Relaxed surfaces of MgScAl2 (P3m1)

Miller indices refer to the conventional cell with roughly a = 5.5 Å, c = 8.9 Å. A slab's termination, or an adsorbate's site, needn't be the most stable one. Unless it was free, the lattice is the bulk crystal's, which may come from another functional.

A (0001) slab (12 Al, 6 Mg and 6 Sc atoms), relaxed in r2SCAN+rVV10 with the first 12 atoms held:
24
Lattice="5.4705 0 0 -2.7352 4.7376 0 0 0 30.7549" pbc="T T F"
Al 0 1.629 11.785
Al -1.325 3.923 11.785
Al 1.325 3.923 11.785
Sc 2.735 1.579 13.433
Mg 0 0 14.015
Mg 0 3.158 14.517
Al 1.425 0.823 16.238
Al 4.045 0.823 16.238
Al 2.735 3.092 16.238
Sc 0 3.158 17.823
Mg 0 0 18.382
Sc 2.735 1.579 19.007
Al 1.397 0.807 7.433
Al 4.073 0.807 7.433
Al 2.735 3.124 7.433
Sc 0 3.158 8.837
Mg 0 0 9.596
Sc 2.735 1.579 10.257
Al 0 1.61 20.625
Al -1.341 3.933 20.625
Al 1.341 3.933 20.625
Sc 2.735 1.579 22.135
Mg 0 0 23.137
Mg 0 3.158 23.158

A (10-11) slab (18 Al, 9 Mg and 9 Sc atoms), relaxed in r2SCAN+rVV10 with the first 12 atoms held:
36
Lattice="5.4705 0 0 2.7352 9.9837 0 0 0 26.7614" pbc="T T F"
Mg 2.735 7.436 11.62
Al 2.735 4.306 11.67
Mg 2.735 1.604 12.064
Sc 5.47 5.733 12.496
Al 5.47 8.92 12.495
Sc 5.47 0.363 13.189
Al 1.325 3.147 13.821
Al 4.146 3.147 13.821
Mg 2.735 5.496 14.162
Al 4.16 7.843 14.493
Al 6.781 7.843 14.493
Sc 2.735 0.656 15.141
Al 5.47 6.669 7.536
Mg 5.47 3.812 7.648
Mg 5.47 9.595 7.691
Al 5.47 1.054 8.097
Sc 2.735 7.866 8.384
Sc 2.735 2.593 9.085
Al 4.082 5.341 9.585
Al 6.859 5.341 9.585
Mg 5.47 7.701 10.055
Al 1.295 0.131 10.279
Al 4.175 0.131 10.279
Sc 5.47 2.92 10.882
Mg 5.47 5.148 15.828
Al 5.47 2.118 15.933
Mg 2.735 9.385 16.212
Al 2.735 6.711 16.636
Sc 2.735 3.452 16.849
Sc 5.47 8.1 17.307
Al 1.449 0.825 18.048
Al 4.022 0.825 18.048
Mg 5.47 3.237 18.594
Al 4.109 5.705 18.62
Al 6.832 5.705 18.62
Sc 2.735 8.356 19.056

A (11-22) slab (30 Al, 15 Mg and 15 Sc atoms), relaxed in r2SCAN+rVV10 with the first 22 atoms held:
60
Lattice="9.4752 0 0 0 10.3516 0 0 0 25.6729" pbc="T T F"
Al 6.366 4.13 11.225
Al 7.83 9.356 11.257
Sc 3.158 0.35 12.094
Sc 1.579 5.529 12.096
Mg 0 0.824 12.389
Al 3.923 3.385 12.423
Al 8.661 3.43 12.35
Mg 4.738 6.023 12.404
Al 5.56 8.664 12.369
Al 0.823 8.603 12.466
Sc 6.317 1.356 12.72
Mg 7.896 6.449 12.669
Al 1.629 2.685 13.547
Al 3.092 7.911 13.579
Sc 6.317 4.084 14.418
Sc 7.896 9.256 14.416
Al 8.661 1.939 14.745
Al 3.923 1.985 14.672
Mg 0 4.578 14.726
Al 0.823 7.218 14.691
Mg 4.738 9.731 14.712
Al 5.56 7.158 14.788
Mg 9.268 3.57 7.491
Mg 4.873 8.839 7.486
Sc 3.174 3.206 7.556
Sc 1.561 8.346 7.592
Al 0.749 0.966 7.706
Al 5.745 1.316 7.682
Al 3.956 6.224 7.712
Al 8.439 6.389 7.724
Mg 7.962 9.361 8.142
Sc 6.222 4.278 8.242
Al 1.544 5.501 8.741
Al 3.133 0.384 8.773
Sc 7.884 1.791 9.807
Sc 6.307 6.982 9.828
Al 8.649 4.769 9.999
Al 3.853 4.878 10.02
Al 5.575 9.995 10.024
Al 0.884 10.101 10.044
Mg 4.712 2.229 10.063
Mg 0.012 7.42 10.097
Sc 1.529 2.797 10.312
Mg 3.193 7.883 10.317
Sc 1.607 10.264 14.916
Mg 3.161 5.006 14.951
Al 6.393 1.232 15.876
Al 7.812 6.475 15.946
Sc 1.645 2.605 16.74
Sc 3.106 7.801 16.723
Al 8.771 0.594 17.025
Al 3.944 0.376 17.096
Mg 7.995 3.624 17.091
Al 0.838 5.59 17.113
Al 5.462 5.893 17.087
Sc 6.313 8.853 17.16
Mg 4.828 3.05 17.272
Mg 9.471 8.243 17.254
Al 3.149 5.011 17.911
Al 1.641 10.238 17.933
